Relaxed structures from a DFT study of the etch step (*Si)2SiF2 + HF(g) + NH3(g) → (*Si)SiF3 + *SiH + NH3(g) (HF breaking the Si-Si back bond, with NH3 as the proton's relay; once the site has reacted with 1 HF) on Si(111), with one H on each top Si atom

They can include metastable forms and reference structures, such as a clean host or a free molecule. Learned potentials proposed many of the starting structures, and made any amorphous part.

A slab (F3H22NSi54), relaxed in r2SCAN+rVV10 with the first 27 atoms held:
80
Lattice="11.531 0 0 -5.7655 9.9861 0 0 0 27.5" pbc="T T F"
H 1.922 1.11 6
H 5.765 1.11 6
H 9.609 1.11 6
H 0 4.438 6
H 3.844 4.438 6
H 7.687 4.438 6
H -1.922 7.767 6
H 1.922 7.767 6
H 5.766 7.767 6
Si 1.922 1.11 7.496
Si 5.765 1.11 7.496
Si 9.609 1.11 7.496
Si 0 4.438 7.496
Si 3.844 4.438 7.496
Si 7.687 4.438 7.496
Si -1.922 7.767 7.496
Si 1.922 7.767 7.496
Si 5.766 7.767 7.496
Si 0 0 8.28
Si 3.844 0 8.28
Si 7.687 0 8.28
Si -1.922 3.329 8.28
Si 1.922 3.329 8.28
Si 5.766 3.329 8.28
Si -3.844 6.657 8.28
Si 0 6.657 8.28
Si 3.844 6.657 8.28
Si 3.846 0.03 10.644
Si 1.914 3.323 10.643
Si 5.765 3.331 10.628
Si 9.603 3.318 10.628
Si 0.027 6.645 10.644
Si -3.789 6.69 10.584
Si 3.846 6.662 10.633
Si 1.917 9.976 10.633
Si 5.748 9.982 10.633
Si 5.828 5.583 11.287
Si -0.01 2.211 11.43
Si 7.677 2.209 11.414
Si -1.913 5.54 11.393
Si -3.846 8.889 11.396
Si -0.01 8.872 11.416
Si 3.838 2.252 11.478
Si 1.95 5.525 11.472
Si 3.832 8.87 11.454
Si 5.846 5.589 13.589
H 4.556 4.826 13.709
Si -1.993 5.529 13.732
Si -3.903 8.815 13.735
Si -0.039 2.195 13.783
Si 7.653 2.184 13.763
Si 1.84 5.532 13.847
Si -0.044 8.851 13.764
Si 3.798 8.857 13.823
Si 3.785 2.142 13.857
Si 1.847 1.008 14.543
Si -0.112 4.425 14.533
Si 7.632 4.404 14.497
Si -1.973 7.738 14.512
Si 5.718 7.716 14.527
Si 5.746 1.069 14.563
Si 9.572 1.098 14.565
Si 1.863 7.757 14.574
Si 3.295 4.115 15.049
H 1.831 0.94 16.033
H -0.185 4.453 16.024
H 7.597 4.472 15.988
F 4.432 4.756 16.018
H 5.814 7.613 16.01
H -1.978 7.732 16.008
H 5.79 1.049 16.057
H 9.568 1.162 16.052
H 1.8 7.773 16.063
F 2.34 3.596 16.255
F 3.862 8.922 17.279
H 4.034 5.905 17.72
H 3.719 8.019 17.659
H 2.526 6.307 18.183
N 3.497 6.593 18.238
H 3.773 6.534 19.211

A slab (F3H22NSi54), relaxed in r2SCAN+rVV10 with the first 27 atoms held:
80
Lattice="11.531 0 0 -5.7655 9.9861 0 0 0 27.5" pbc="T T F"
H 1.922 1.11 6
H 5.765 1.11 6
H 9.609 1.11 6
H 0 4.438 6
H 3.844 4.438 6
H 7.687 4.438 6
H -1.922 7.767 6
H 1.922 7.767 6
H 5.766 7.767 6
Si 1.922 1.11 7.496
Si 5.765 1.11 7.496
Si 9.609 1.11 7.496
Si 0 4.438 7.496
Si 3.844 4.438 7.496
Si 7.687 4.438 7.496
Si -1.922 7.767 7.496
Si 1.922 7.767 7.496
Si 5.766 7.767 7.496
Si 0 0 8.28
Si 3.844 0 8.28
Si 7.687 0 8.28
Si -1.922 3.329 8.28
Si 1.922 3.329 8.28
Si 5.766 3.329 8.28
Si -3.844 6.657 8.28
Si 0 6.657 8.28
Si 3.844 6.657 8.28
Si 3.847 0.031 10.644
Si 11.519 -0.001 10.629
Si 1.915 3.322 10.646
Si 5.768 3.332 10.633
Si 9.599 3.316 10.631
Si 0.027 6.642 10.639
Si -3.79 6.689 10.585
Si 3.847 6.655 10.63
Si 1.912 9.985 10.631
Si 5.829 5.584 11.299
Si -0.011 2.213 11.433
Si 7.676 2.212 11.44
Si -1.912 5.54 11.391
Si -3.844 8.888 11.395
Si -0.009 8.866 11.408
Si 3.832 8.872 11.418
Si 3.841 2.253 11.483
Si 1.948 5.525 11.474
Si 5.849 5.589 13.607
H 4.546 4.845 13.718
Si -2.005 5.525 13.726
Si -3.898 8.819 13.735
Si -0.04 2.199 13.789
Si 7.641 2.193 13.802
Si -0.043 8.848 13.752
Si 3.796 8.859 13.77
Si 3.793 2.154 13.864
Si 1.832 5.531 13.85
Si 1.854 1.015 14.536
Si -0.122 4.43 14.536
Si 7.632 4.417 14.537
Si -1.969 7.734 14.506
Si 5.709 7.731 14.509
Si 5.737 1.053 14.573
Si 9.57 1.086 14.551
Si 1.873 7.764 14.558
Si 3.3 4.134 15.053
H 1.837 0.934 16.028
H 9.583 1.075 16.045
H -0.194 4.455 16.026
H 7.624 4.531 16.018
F 4.391 4.799 16.033
H -1.97 7.732 16.002
H 5.751 7.674 16
H 5.759 0.963 16.059
H 1.872 7.811 16.052
F 2.336 3.567 16.245
F 6.571 2.853 17.507
H 5.655 2.661 17.817
H 3.492 2.852 17.848
H 3.987 1.337 18.192
N 4.21 2.316 18.324
H 4.132 2.511 19.315

A slab (F3H22NSi54), relaxed in r2SCAN+rVV10 with the first 27 atoms held:
80
Lattice="11.531 0 0 -5.7655 9.9861 0 0 0 27.5" pbc="T T F"
H 1.922 1.11 6
H 5.765 1.11 6
H 9.609 1.11 6
H 0 4.438 6
H 3.844 4.438 6
H 7.687 4.438 6
H -1.922 7.767 6
H 1.922 7.767 6
H 5.766 7.767 6
Si 1.922 1.11 7.496
Si 5.765 1.11 7.496
Si 9.609 1.11 7.496
Si 0 4.438 7.496
Si 3.844 4.438 7.496
Si 7.687 4.438 7.496
Si -1.922 7.767 7.496
Si 1.922 7.767 7.496
Si 5.766 7.767 7.496
Si 0 0 8.28
Si 3.844 0 8.28
Si 7.687 0 8.28
Si -1.922 3.329 8.28
Si 1.922 3.329 8.28
Si 5.766 3.329 8.28
Si -3.844 6.657 8.28
Si 0 6.657 8.28
Si 3.844 6.657 8.28
Si 3.845 0.032 10.64
Si 1.913 3.325 10.646
Si 5.766 3.333 10.63
Si 9.603 3.318 10.629
Si 0.026 6.645 10.644
Si -3.79 6.689 10.585
Si 3.846 6.658 10.633
Si 1.916 9.977 10.632
Si 5.749 9.983 10.632
Si 5.828 5.584 11.298
Si -0.011 2.211 11.433
Si 7.678 2.209 11.418
Si -1.913 5.54 11.395
Si -3.844 8.889 11.392
Si -0.013 8.873 11.409
Si 3.832 8.868 11.44
Si 3.838 2.253 11.476
Si 1.949 5.527 11.48
Si 5.846 5.594 13.606
H 4.553 4.834 13.716
Si -1.996 5.528 13.735
Si -3.905 8.813 13.729
Si -0.038 2.193 13.788
Si 7.65 2.183 13.77
Si 3.799 8.846 13.802
Si -0.045 8.85 13.753
Si 3.785 2.146 13.853
Si 1.843 5.534 13.86
Si 1.852 1.005 14.538
Si -0.113 4.425 14.535
Si 7.632 4.404 14.508
Si -1.973 7.74 14.508
Si 5.718 7.723 14.538
Si 5.74 1.066 14.559
Si 9.571 1.083 14.551
Si 1.86 7.766 14.573
Si 3.31 4.119 15.051
H 1.838 0.933 16.028
H 9.569 1.102 16.045
H -0.19 4.452 16.027
H 7.602 4.47 15.999
F 4.43 4.736 16.03
H -1.974 7.738 16.004
H 5.809 7.656 16.02
H 5.782 1.041 16.053
H 1.796 7.823 16.059
F 2.336 3.575 16.246
F 3.838 7.658 17.523
H 2.365 4.948 17.847
H 3.239 6.941 17.835
H 1.294 6.101 18.279
N 2.265 5.821 18.356
H 2.445 5.627 19.333

A slab (F3H19Si54), relaxed in r2SCAN+rVV10 with the first 27 atoms held:
76
Lattice="11.531 0 0 -5.7655 9.9861 0 0 0 27.5" pbc="T T F"
H 1.922 1.11 6
H 5.766 1.11 6
H 9.609 1.11 6
H 0 4.438 6
H 3.844 4.438 6
H 7.687 4.438 6
H -1.922 7.767 6
H 1.922 7.767 6
H 5.766 7.767 6
Si 1.922 1.11 7.496
Si 5.766 1.11 7.496
Si 9.609 1.11 7.496
Si 0 4.438 7.496
Si 3.844 4.438 7.496
Si 7.687 4.438 7.496
Si -1.922 7.767 7.496
Si 1.922 7.767 7.496
Si 5.766 7.767 7.496
Si 0 0 8.28
Si 3.844 0 8.28
Si 7.687 0 8.28
Si -1.922 3.329 8.28
Si 1.922 3.329 8.28
Si 5.766 3.329 8.28
Si -3.844 6.658 8.28
Si 0 6.658 8.28
Si 3.844 6.658 8.28
Si 7.677 0.003 10.626
Si 11.519 0.008 10.624
Si 1.923 3.323 10.649
Si 5.761 3.334 10.627
Si 9.6 3.33 10.629
Si -3.808 6.676 10.594
Si 3.851 6.657 10.642
Si -1.923 9.973 10.609
Si 0.052 6.625 10.672
Si 5.813 5.577 11.343
Si -0.011 2.223 11.423
Si 3.843 2.195 11.398
Si 7.675 2.222 11.414
Si -1.915 5.551 11.406
Si -3.854 8.883 11.387
Si -0.008 8.866 11.398
Si 3.833 8.883 11.409
Si 1.99 5.507 11.559
Si 3.774 2.101 13.736
Si -2.037 5.569 13.747
Si 5.79 5.649 13.661
Si -3.901 8.884 13.725
Si -0.08 8.915 13.735
Si -0.046 2.242 13.773
Si 7.634 2.234 13.765
Si 3.793 8.904 13.754
H 4.479 5.033 13.926
Si 1.799 5.611 13.991
H 3.716 3.511 14.18
Si 1.844 1.073 14.532
Si 5.722 1.118 14.537
Si 9.56 1.133 14.526
Si 7.59 4.45 14.525
Si -1.987 7.786 14.513
Si 5.722 7.809 14.511
Si 1.83 7.887 14.55
Si -0.167 4.458 14.557
H 1.853 0.973 16.018
H 5.725 1.09 16.031
H 9.567 1.12 16.021
H -0.251 4.398 16.048
H 7.598 4.478 16.018
Si 2.793 4.914 16.009
H -1.981 7.791 16.007
H 5.762 7.783 16.002
H 1.84 8.04 16.032
F 4.315 5.21 16.344
F 2.561 3.402 16.431
F 1.986 5.731 17.103

A slab (F3H19Si54), relaxed in r2SCAN+rVV10 with the first 27 atoms held:
76
Lattice="11.531 0 0 -5.7655 9.9861 0 0 0 27.5" pbc="T T F"
H 1.922 1.11 6
H 5.765 1.11 6
H 9.609 1.11 6
H 0 4.438 6
H 3.844 4.438 6
H 7.687 4.438 6
H -1.922 7.767 6
H 1.922 7.767 6
H 5.766 7.767 6
Si 1.922 1.11 7.496
Si 5.765 1.11 7.496
Si 9.609 1.11 7.496
Si 0 4.438 7.496
Si 3.844 4.438 7.496
Si 7.687 4.438 7.496
Si -1.922 7.767 7.496
Si 1.922 7.767 7.496
Si 5.766 7.767 7.496
Si 0 0 8.28
Si 3.844 0 8.28
Si 7.687 0 8.28
Si -1.922 3.329 8.28
Si 1.922 3.329 8.28
Si 5.766 3.329 8.28
Si -3.844 6.657 8.28
Si 0 6.657 8.28
Si 3.844 6.657 8.28
Si 1.918 3.335 10.646
Si 5.77 3.335 10.645
Si 9.609 3.315 10.623
Si -3.816 6.674 10.6
Si -0.021 6.669 10.604
Si 3.845 6.65 10.627
Si 1.922 9.976 10.627
Si 5.764 9.976 10.628
Si 3.843 0.063 10.673
Si -0.001 2.206 11.416
Si 7.689 2.206 11.413
Si -1.92 5.535 11.39
Si 1.89 5.565 11.376
Si 5.806 5.569 11.364
Si -3.834 8.878 11.404
Si -0.01 8.877 11.403
Si 3.843 8.863 11.415
Si 3.843 2.299 11.561
Si -1.92 5.492 13.728
Si 1.802 5.534 13.706
Si 5.885 5.519 13.69
Si -3.868 8.766 13.744
Si 0.011 8.779 13.742
Si -0.003 2.163 13.762
Si 7.689 2.163 13.76
Si 3.84 8.819 13.766
Si 3.838 2.071 13.992
H 4.7 4.707 14.02
H 3.003 4.761 14.078
Si 9.609 1.051 14.526
Si -0.042 4.381 14.524
Si 7.732 4.38 14.52
Si -1.924 7.698 14.515
Si 1.926 7.703 14.533
Si 5.744 7.685 14.532
Si 1.852 0.953 14.553
Si 5.83 0.964 14.552
H 1.736 0.91 16.041
H 5.953 0.913 16.039
H 9.608 1.067 16.021
Si 3.824 3.249 16.029
H -0.087 4.429 16.013
H 7.76 4.427 16.01
H -1.922 7.702 16.009
H 1.903 7.709 16.026
H 5.771 7.687 16.024
F 2.542 4.095 16.423
F 5.061 4.167 16.404
F 3.863 2.087 17.108
